Relaxed structures from a DFT study of SiMe3(NHSiMe3) adsorbed on β-Si3N4(0001) with 6.0 NH2 and 6.0 NH per nm²

They can include metastable forms and reference structures, such as a clean host or a free molecule. Learned potentials proposed many of the starting structures, and made any amorphous part.

A slab (C6H64N70Si47), relaxed in r2SCAN+rVV10 with the first 60 atoms held:
187
Lattice="13.1581 0 0 -6.5791 11.3953 0 0 0 33" pbc="T T F"
H 10.907 0.976 5
H 6.859 1.361 5
H 1.971 1.461 5
H 4.328 4.775 5
H 0.28 5.159 5
H 8.55 5.26 5
H -2.251 8.573 5
H 6.859 8.957 5
H 1.971 9.058 5
H 4.546 1.866 5.36
H -0.657 2.727 5.36
H 9.268 3.005 5.359
H -2.033 5.664 5.36
H 5.922 6.525 5.36
H 2.689 6.803 5.359
H 4.546 9.463 5.36
H -0.657 10.323 5.36
H -3.89 10.602 5.359
N 8.772 0 6.197
Si 10.487 0.212 6.197
Si 7.731 1.379 6.197
Si 1.52 2.207 6.197
N -0.203 2.392 6.197
N 4.609 2.426 6.197
N 8.752 2.779 6.197
N 2.193 3.798 6.197
Si 3.908 4.011 6.197
Si 1.152 5.177 6.197
Si 8.099 6.006 6.197
N -1.97 6.225 6.197
N 6.376 6.191 6.197
N 2.173 6.577 6.197
N -4.386 7.597 6.197
Si -2.672 7.809 6.197
Si 7.731 8.975 6.197
Si 1.52 9.804 6.197
N -0.203 9.989 6.197
N 4.609 10.023 6.197
N -4.406 10.375 6.197
N 4.386 0 7.649
N 10.985 1.02 7.649
N 1.97 1.372 7.649
N 6.782 1.406 7.649
Si 5.059 1.591 7.649
Si -1.152 2.42 7.649
Si 9.251 3.586 7.649
N -2.193 3.799 7.649
N 4.406 4.818 7.649
N 0.203 5.205 7.649
N 8.549 5.171 7.649
Si -1.52 5.389 7.649
Si 5.427 6.218 7.649
Si 2.672 7.384 7.649
N 4.386 7.597 7.649
N -2.173 8.617 7.649
N 1.97 8.969 7.649
N 6.782 9.003 7.649
Si 5.059 9.188 7.649
Si -1.152 10.017 7.649
Si -3.908 11.183 7.649
N 8.771 -0.001 9.132
Si 10.493 0.2 9.102
Si 7.738 1.39 9.101
Si 1.506 2.206 9.103
N -0.219 2.39 9.095
N 4.616 2.413 9.094
N 8.76 2.792 9.093
N 2.192 3.797 9.132
Si 3.913 3.999 9.102
Si 1.159 5.189 9.103
Si 8.085 6.006 9.103
N -1.961 6.212 9.095
N 6.36 6.19 9.095
N 2.18 6.59 9.095
N -4.386 7.597 9.134
Si -2.665 7.797 9.103
Si 7.738 8.987 9.102
Si 1.506 9.804 9.103
N -0.22 9.988 9.095
N 4.617 10.01 9.094
N -4.397 10.388 9.095
N 10.99 1.002 10.556
N 1.95 1.373 10.558
N 6.795 1.423 10.554
Si 5.075 1.588 10.555
Si -1.163 2.406 10.556
Si 9.249 3.602 10.553
N -2.191 3.796 10.644
N 4.41 4.8 10.557
N 0.216 5.219 10.558
N 8.53 5.173 10.557
Si -1.504 5.382 10.555
Si 5.415 6.206 10.556
Si 2.666 7.399 10.558
N 4.385 7.596 10.647
N -2.166 8.599 10.562
N 1.946 8.971 10.559
N 6.795 9.018 10.555
Si 5.074 9.183 10.555
Si -1.163 10.007 10.556
Si -3.913 11.197 10.558
N 4.385 0 10.65
N -0.159 2.417 11.939
N 4.557 2.452 11.935
N 8.762 2.724 11.934
N -2.028 6.239 11.937
N 6.419 6.216 11.938
N 2.176 6.519 11.939
N -0.159 10.03 11.942
N 4.549 10.047 11.932
N -4.401 10.31 11.939
Si 10.474 0.228 12.02
Si 7.727 1.368 12.015
Si 1.536 2.207 12.021
Si 3.896 4.025 12.021
Si 1.144 5.159 12.022
Si 8.113 6 12.024
Si -2.685 7.814 12.017
Si 7.718 8.953 12.021
Si 1.538 9.808 12.022
N 8.769 0.003 12.184
N 2.192 3.796 12.185
N 8.769 7.592 12.193
H 4.139 1.817 12.614
H 9.517 2.678 12.617
H -0.5 3.092 12.623
H -2.452 5.603 12.612
H 2.931 6.476 12.623
H 6.08 6.896 12.618
H 4.128 9.414 12.612
H -3.656 10.282 12.633
H -0.485 10.737 12.601
N 10.917 1.123 13.43
N 6.717 1.317 13.414
N 2.099 1.368 13.424
N 4.338 4.92 13.432
N 0.141 5.089 13.427
N 8.671 5.166 13.43
N -2.189 8.679 13.446
H -1.2 8.91 13.437
N 6.689 8.89 13.401
N 2.097 8.973 13.426
H 6.063 2.078 13.533
H 6.005 9.625 13.508
H 1.781 0.418 13.557
H 11.898 1.322 13.568
H 8.368 4.21 13.552
H 5.32 5.124 13.56
H -0.532 5.83 13.557
H 1.791 8.018 13.552
H 10.485 0.795 14.284
H 7.201 1.11 14.277
H 2.049 1.894 14.286
H 3.922 4.574 14.286
H 0.633 4.879 14.284
H 8.596 5.691 14.29
H -2.396 8.142 14.282
H 7.128 8.656 14.278
H 2.018 9.5 14.285
H -4.401 7.79 15.033
H 4.423 1.511 15.076
H -0.05 10.46 15.088
H -2.782 9.959 15.276
H -5.882 10.732 15.455
C 8.631 7.749 16.119
C 4.609 1.552 16.152
C -0.003 10.598 16.171
H 5.444 2.235 16.329
H 7.649 7.313 16.326
N -2.866 10.123 16.281
H 0.819 11.287 16.391
H -3.77 7.063 16.509
C -5.808 10.515 16.524
H 3.72 1.98 16.626
H 0.24 9.632 16.621
H 6.41 10.048 16.834
Si -1.647 11.225 16.817
Si -4.32 9.441 16.91
H 0.854 0.077 17.047
C -1.581 11.313 18.681
C -4.237 9.206 18.761
H 5.839 0.552 18.976
H 4.096 0.358 19.109
H -3.364 8.621 19.057
H 8.031 8.663 19.089
H -1.433 10.333 19.139
H -4.212 10.149 19.307

A slab (C6H64N70Si47), relaxed in r2SCAN+rVV10 with the first 60 atoms held:
187
Lattice="13.1581 0 0 -6.5791 11.3953 0 0 0 33" pbc="T T F"
H 10.907 0.976 5
H 6.859 1.361 5
H 1.971 1.461 5
H 4.328 4.775 5
H 0.28 5.159 5
H 8.55 5.26 5
H -2.251 8.573 5
H 6.859 8.957 5
H 1.971 9.058 5
H 4.546 1.866 5.36
H -0.657 2.727 5.36
H 9.268 3.005 5.359
H -2.033 5.664 5.36
H 5.922 6.525 5.36
H 2.689 6.803 5.359
H 4.546 9.463 5.36
H -0.657 10.323 5.36
H -3.89 10.602 5.359
N 8.772 0 6.197
Si 10.487 0.212 6.197
Si 7.731 1.379 6.197
Si 1.52 2.207 6.197
N -0.203 2.392 6.197
N 4.609 2.426 6.197
N 8.752 2.779 6.197
N 2.193 3.798 6.197
Si 3.908 4.011 6.197
Si 1.152 5.177 6.197
Si 8.099 6.006 6.197
N -1.97 6.225 6.197
N 6.376 6.191 6.197
N 2.173 6.577 6.197
N -4.386 7.597 6.197
Si -2.672 7.809 6.197
Si 7.731 8.975 6.197
Si 1.52 9.804 6.197
N -0.203 9.989 6.197
N 4.609 10.023 6.197
N -4.406 10.375 6.197
N 4.386 0 7.649
N 10.985 1.02 7.649
N 1.97 1.372 7.649
N 6.782 1.406 7.649
Si 5.059 1.591 7.649
Si -1.152 2.42 7.649
Si 9.251 3.586 7.649
N -2.193 3.799 7.649
N 4.406 4.818 7.649
N 0.203 5.205 7.649
N 8.549 5.171 7.649
Si -1.52 5.389 7.649
Si 5.427 6.218 7.649
Si 2.672 7.384 7.649
N 4.386 7.597 7.649
N -2.173 8.617 7.649
N 1.97 8.969 7.649
N 6.782 9.003 7.649
Si 5.059 9.188 7.649
Si -1.152 10.017 7.649
Si -3.908 11.183 7.649
N 8.772 0 9.132
Si 10.493 0.201 9.102
Si 7.738 1.391 9.101
Si 1.506 2.207 9.102
N -0.219 2.392 9.095
N 4.615 2.412 9.095
N 8.761 2.793 9.095
N 2.192 3.798 9.133
Si 3.913 3.998 9.103
Si 1.159 5.189 9.103
Si 8.085 6.006 9.103
N -1.96 6.212 9.095
N 6.36 6.188 9.095
N 2.181 6.59 9.095
N -4.386 7.598 9.133
Si -2.665 7.797 9.103
Si 7.737 8.987 9.1
Si 1.506 9.804 9.103
N -0.219 9.989 9.095
N 4.615 10.01 9.093
N -4.399 10.389 9.095
N 10.991 1.004 10.557
N 1.949 1.374 10.559
N 6.794 1.423 10.555
Si 5.074 1.586 10.556
Si -1.163 2.41 10.556
Si 9.249 3.604 10.555
N -2.191 3.801 10.647
N 4.411 4.798 10.559
N 0.217 5.219 10.559
N 8.534 5.177 10.558
Si -1.502 5.388 10.558
Si 5.417 6.204 10.557
Si 2.667 7.399 10.558
N 4.386 7.594 10.648
N -2.168 8.599 10.558
N 1.95 8.972 10.558
N 6.792 9.017 10.551
Si 5.072 9.182 10.554
Si -1.165 10.005 10.555
Si -3.915 11.196 10.558
N 4.383 -0.001 10.651
N -0.159 2.425 11.939
N 4.554 2.448 11.937
N 8.758 2.728 11.936
N 6.423 6.215 11.937
N -2.017 6.251 11.941
N 2.177 6.521 11.941
N -0.157 10.029 11.935
N 4.547 10.046 11.931
N -4.409 10.314 11.94
Si 10.475 0.229 12.019
Si 7.727 1.368 12.015
Si 1.535 2.211 12.019
Si 3.897 4.024 12.024
Si 1.145 5.161 12.023
Si 8.117 6.004 12.024
Si -2.681 7.824 12.023
Si 7.716 8.951 12.015
Si 1.537 9.809 12.02
N 8.771 0.004 12.182
N 2.193 3.796 12.189
N -4.386 7.596 12.192
H 4.146 1.811 12.62
H 9.511 2.685 12.622
H -0.497 3.107 12.618
H -2.433 5.617 12.623
H 2.933 6.476 12.624
H 6.085 6.898 12.615
H 4.117 9.415 12.607
H -3.641 10.252 12.61
H -0.491 10.721 12.605
N 10.921 1.123 13.43
N 2.072 1.348 13.427
N 6.723 1.314 13.418
N 4.343 4.922 13.432
N 0.144 5.09 13.431
N 8.678 5.178 13.434
N -2.223 8.738 13.418
N 6.681 8.873 13.39
N 2.09 8.978 13.431
H 1.707 0.405 13.486
H 6.078 2.08 13.544
H 5.324 5.131 13.55
H -1.24 8.95 13.511
H 5.98 9.592 13.493
H 11.901 1.334 13.553
H 8.365 4.23 13.579
H -0.523 5.836 13.567
H 1.782 8.023 13.552
H 10.51 0.778 14.287
H 7.216 1.108 14.276
H 1.917 1.848 14.294
H 3.94 4.568 14.289
H 0.642 4.878 14.284
H 8.634 5.721 14.286
H -2.61 8.42 14.296
H 7.11 8.637 14.271
H 1.988 9.507 14.287
H 4.425 2.009 15.025
H -0.524 10.613 15.117
H 6.823 10.909 15.233
H -4.427 8.131 15.272
H -3.558 11.134 15.269
C 4.683 2.037 16.087
H 5.668 2.499 16.184
C -0.507 10.699 16.206
C 6.799 10.695 16.305
N -3.458 10.998 16.273
C -4.531 8.221 16.357
H 5.968 10.008 16.486
H 0.446 11.153 16.495
H 3.956 2.683 16.587
H -0.534 9.689 16.624
H 7.777 7.604 16.661
H 0 0.239 16.821
Si 4.608 0.309 16.806
H -3.63 7.787 16.801
Si -4.724 10.01 16.909
C 4.689 0.415 18.669
C -4.735 10.015 18.776
H 5.601 0.951 18.948
H 3.844 0.964 19.087
H 7.559 9.439 19.119
H -1.85 10.831 19.148
H -3.845 9.557 19.209
H -4.83 11.023 19.183

A slab (C6H64N70Si47), relaxed in r2SCAN+rVV10 with the first 60 atoms held:
187
Lattice="13.1581 0 0 -6.5791 11.3953 0 0 0 33" pbc="T T F"
H 10.907 0.976 5
H 6.859 1.361 5
H 1.971 1.461 5
H 4.328 4.775 5
H 0.28 5.159 5
H 8.55 5.26 5
H -2.251 8.573 5
H 6.859 8.957 5
H 1.971 9.058 5
H 4.546 1.866 5.36
H -0.657 2.727 5.36
H 9.268 3.005 5.359
H -2.033 5.664 5.36
H 5.922 6.525 5.36
H 2.689 6.803 5.359
H 4.546 9.463 5.36
H -0.657 10.323 5.36
H -3.89 10.602 5.359
N 8.772 0 6.197
Si 10.487 0.212 6.197
Si 7.731 1.379 6.197
Si 1.52 2.207 6.197
N -0.203 2.392 6.197
N 4.609 2.426 6.197
N 8.752 2.779 6.197
N 2.193 3.798 6.197
Si 3.908 4.011 6.197
Si 1.152 5.177 6.197
Si 8.099 6.006 6.197
N -1.97 6.225 6.197
N 6.376 6.191 6.197
N 2.173 6.577 6.197
N -4.386 7.597 6.197
Si -2.672 7.809 6.197
Si 7.731 8.975 6.197
Si 1.52 9.804 6.197
N -0.203 9.989 6.197
N 4.609 10.023 6.197
N -4.406 10.375 6.197
N 4.386 0 7.649
N 10.985 1.02 7.649
N 1.97 1.372 7.649
N 6.782 1.406 7.649
Si 5.059 1.591 7.649
Si -1.152 2.42 7.649
Si 9.251 3.586 7.649
N -2.193 3.799 7.649
N 4.406 4.818 7.649
N 0.203 5.205 7.649
N 8.549 5.171 7.649
Si -1.52 5.389 7.649
Si 5.427 6.218 7.649
Si 2.672 7.384 7.649
N 4.386 7.597 7.649
N -2.173 8.617 7.649
N 1.97 8.969 7.649
N 6.782 9.003 7.649
Si 5.059 9.188 7.649
Si -1.152 10.017 7.649
Si -3.908 11.183 7.649
N 8.773 0 9.131
Si 10.494 0.2 9.103
Si 7.738 1.39 9.102
Si 1.505 2.208 9.102
N -0.22 2.392 9.095
N 4.617 2.413 9.095
N 8.76 2.793 9.095
N 2.193 3.799 9.132
Si 3.914 3.999 9.103
Si 1.159 5.189 9.102
Si 8.085 6.006 9.102
N -1.962 6.211 9.095
N 6.36 6.19 9.095
N 2.182 6.59 9.094
N -4.387 7.597 9.132
Si -2.665 7.797 9.102
Si 7.738 8.988 9.102
Si 1.506 9.805 9.101
N -0.219 9.989 9.094
N 4.618 10.01 9.095
N -4.399 10.389 9.095
N 4.386 0.001 10.648
N 10.992 1 10.557
N 1.953 1.377 10.557
N 6.794 1.419 10.555
Si 5.075 1.587 10.556
Si -1.164 2.407 10.557
Si 9.244 3.602 10.558
N 4.413 4.801 10.557
N 0.217 5.22 10.557
N 8.53 5.175 10.557
Si -1.504 5.385 10.557
Si 5.416 6.208 10.556
Si 2.668 7.401 10.555
N 4.387 7.598 10.648
N -2.169 8.599 10.556
N 1.951 8.973 10.555
N 6.795 9.019 10.558
Si 5.075 9.185 10.557
Si -1.164 10.005 10.555
Si -3.911 11.2 10.556
N 10.964 3.798 10.652
N -0.153 2.43 11.936
N 4.566 2.453 11.94
N 8.749 2.724 11.94
N 6.421 6.223 11.939
N -2.018 6.251 11.939
N 2.178 6.525 11.937
N -0.161 10.015 11.937
N 4.559 10.047 11.94
N -4.402 10.323 11.938
Si 10.474 0.226 12.023
Si 7.721 1.359 12.018
Si 1.541 2.211 12.02
Si 3.901 4.026 12.021
Si 1.149 5.163 12.018
Si 8.116 6.011 12.018
Si -2.681 7.825 12.019
Si 7.725 8.963 12.02
Si 1.533 9.804 12.017
N 2.197 3.8 12.185
N -4.386 7.599 12.185
N 2.19 11.392 12.184
H 4.152 1.821 12.624
H 9.519 2.655 12.607
H -0.482 3.125 12.606
H -2.44 5.619 12.62
H 2.932 6.484 12.621
H 6.079 6.897 12.622
H 4.138 9.41 12.615
H -3.646 10.281 12.621
H -0.501 10.691 12.619
N 10.917 1.143 13.406
N 6.722 1.284 13.428
N 2.096 1.378 13.429
N 4.342 4.927 13.43
N 0.146 5.092 13.421
N 8.677 5.173 13.422
N -2.24 8.724 13.429
N 6.726 8.901 13.43
N 2.09 8.969 13.423
H 11.885 1.412 13.504
H 8.37 4.217 13.537
H 1.783 0.426 13.559
H 6.061 2.031 13.585
H 5.322 5.129 13.567
H -0.537 5.822 13.561
H 1.778 8.019 13.566
H -1.259 8.925 13.563
H 6.064 9.655 13.557
H 10.488 0.93 14.298
H 7.215 1.035 14.274
H 2.023 1.909 14.286
H 3.907 4.607 14.284
H 0.615 4.845 14.28
H 8.599 5.692 14.285
H -2.672 8.397 14.282
H 7.223 8.701 14.286
H 2.06 9.508 14.276
H 10.829 3.548 14.678
H 4.294 9.785 15.073
H -0.156 0.735 15.424
H 7.906 2.985 15.522
C -2.034 3.65 15.724
H -1.006 3.289 15.808
H -2.028 4.717 15.965
C 4.354 9.657 16.155
H 5.118 8.901 16.354
C -0.186 0.54 16.499
H 9.153 0.579 16.541
C 8.203 3.225 16.547
H 3.4 9.24 16.492
N 10.068 1.007 16.616
H 8.064 4.3 16.684
H -5.977 11.213 16.728
Si 9.977 2.73 16.871
H 0.065 1.467 17.021
Si 4.734 11.259 17.033
H 7.512 2.718 17.226
C 10.449 3.17 18.631
H -1.665 2.921 18.836
H 10.332 4.242 18.81
C 4.796 10.929 18.876
H 5.559 10.185 19.118
H 3.838 10.55 19.241
H 11.605 0.441 19.439
H 9.833 2.638 19.36

A slab (C6H64N70Si47), relaxed in r2SCAN+rVV10 with the first 60 atoms held:
187
Lattice="13.1581 0 0 -6.5791 11.3953 0 0 0 33" pbc="T T F"
H 10.907 0.976 5
H 6.859 1.361 5
H 1.971 1.461 5
H 4.328 4.775 5
H 0.28 5.159 5
H 8.55 5.26 5
H -2.251 8.573 5
H 6.859 8.957 5
H 1.971 9.058 5
H 4.546 1.866 5.36
H -0.657 2.727 5.36
H 9.268 3.005 5.359
H -2.033 5.664 5.36
H 5.922 6.525 5.36
H 2.689 6.803 5.359
H 4.546 9.463 5.36
H -0.657 10.323 5.36
H -3.89 10.602 5.359
N 8.772 0 6.197
Si 10.487 0.212 6.197
Si 7.731 1.379 6.197
Si 1.52 2.207 6.197
N -0.203 2.392 6.197
N 4.609 2.426 6.197
N 8.752 2.779 6.197
N 2.193 3.798 6.197
Si 3.908 4.011 6.197
Si 1.152 5.177 6.197
Si 8.099 6.006 6.197
N -1.97 6.225 6.197
N 6.376 6.191 6.197
N 2.173 6.577 6.197
N -4.386 7.597 6.197
Si -2.672 7.809 6.197
Si 7.731 8.975 6.197
Si 1.52 9.804 6.197
N -0.203 9.989 6.197
N 4.609 10.023 6.197
N -4.406 10.375 6.197
N 4.386 0 7.649
N 10.985 1.02 7.649
N 1.97 1.372 7.649
N 6.782 1.406 7.649
Si 5.059 1.591 7.649
Si -1.152 2.42 7.649
Si 9.251 3.586 7.649
N -2.193 3.799 7.649
N 4.406 4.818 7.649
N 0.203 5.205 7.649
N 8.549 5.171 7.649
Si -1.52 5.389 7.649
Si 5.427 6.218 7.649
Si 2.672 7.384 7.649
N 4.386 7.597 7.649
N -2.173 8.617 7.649
N 1.97 8.969 7.649
N 6.782 9.003 7.649
Si 5.059 9.188 7.649
Si -1.152 10.017 7.649
Si -3.908 11.183 7.649
N 8.772 0 9.134
Si 10.493 0.2 9.103
Si 7.737 1.39 9.103
Si 1.505 2.208 9.101
N -0.219 2.393 9.094
N 4.618 2.412 9.095
N 8.758 2.793 9.095
N 2.194 3.798 9.132
Si 3.915 3.999 9.103
Si 1.159 5.189 9.102
Si 8.085 6.006 9.103
N -1.961 6.212 9.095
N 6.36 6.189 9.095
N 2.182 6.589 9.093
N -4.385 7.597 9.132
Si -2.664 7.798 9.103
Si 7.738 8.986 9.102
Si 1.506 9.804 9.101
N -0.219 9.991 9.096
N 4.617 10.01 9.095
N -4.398 10.388 9.094
N 10.991 1.003 10.557
N 1.949 1.375 10.554
N 6.794 1.421 10.562
Si 5.073 1.586 10.556
Si -1.166 2.411 10.554
Si 9.248 3.603 10.556
N -2.193 3.801 10.645
N 4.416 4.797 10.559
N 0.216 5.218 10.556
N 8.53 5.174 10.558
Si -1.503 5.387 10.557
Si 5.417 6.206 10.558
Si 2.669 7.399 10.554
N 4.387 7.596 10.647
N -2.164 8.599 10.558
N 1.951 8.972 10.553
N 6.796 9.016 10.557
Si 5.076 9.183 10.556
Si -1.161 10.005 10.558
Si -3.913 11.197 10.555
N 4.386 -0.001 10.651
N -0.162 2.427 11.935
N 4.552 2.443 11.942
N 8.766 2.721 11.938
N 6.423 6.221 11.94
N -2.015 6.252 11.94
N 2.183 6.512 11.931
N -0.149 10.025 11.939
N 4.565 10.048 11.938
N -4.402 10.318 11.934
Si 10.484 0.227 12.024
Si 7.732 1.363 12.018
Si 1.53 2.208 12.014
Si 3.895 4.024 12.021
Si 1.145 5.158 12.02
Si 8.118 6.008 12.022
Si -2.68 7.824 12.021
Si 7.724 8.958 12.021
Si 1.547 9.803 12.019
N 8.777 -0.001 12.192
N 2.192 3.793 12.183
N -4.384 7.597 12.184
H 4.101 1.807 12.601
H 9.528 2.672 12.614
H -0.5 3.104 12.618
H -2.428 5.619 12.624
H 2.943 6.461 12.61
H 6.084 6.898 12.623
H 4.144 9.414 12.617
H -3.642 10.271 12.613
H -0.494 10.688 12.63
N 10.925 1.127 13.432
N 6.734 1.35 13.446
N 2.078 1.359 13.413
H 6.044 2.094 13.449
N 4.338 4.926 13.426
N 0.149 5.095 13.431
N 8.68 5.175 13.427
N -2.237 8.734 13.423
N 2.122 8.943 13.396
N 6.727 8.896 13.432
H 1.745 0.412 13.53
H 5.318 5.139 13.549
H 1.831 7.982 13.501
H 11.904 1.342 13.556
H 8.374 4.222 13.558
H -0.513 5.846 13.568
H -1.257 8.94 13.552
H 6.058 9.642 13.556
H 10.507 0.794 14.291
H 7.3 1.417 14.286
H 2.011 1.879 14.276
H 3.927 4.587 14.285
H 0.65 4.887 14.283
H 8.616 5.707 14.284
H -2.663 8.426 14.286
H 7.237 8.716 14.287
H 2.106 9.437 14.274
H 4.153 2.27 15.045
H -3.603 10.649 15.086
H 2.018 11.244 15.093
H 5.895 0.129 15.257
H 0.19 8.458 15.326
C 4.022 2.258 16.13
C -3.717 10.813 16.161
C 2.089 11.08 16.173
H -4.711 11.235 16.339
N -0.8 11.348 16.257
H 3.033 2.666 16.356
C 0.302 8.583 16.406
H 2.945 10.424 16.356
H 8.886 0.652 16.634
H 4.769 2.928 16.565
H 1.159 7.982 16.722
H -3.676 9.836 16.652
Si 4.239 0.52 16.796
H -0.59 8.164 16.879
Si 0.492 10.388 16.88
C 4.141 0.57 18.661
C 0.597 10.485 18.742
H 3.187 1.019 18.952
H 7.249 0.119 19.095
H 4.938 1.173 19.101
H 1.497 9.957 19.072
H -2.397 10.972 19.11
H -0.253 10.017 19.24
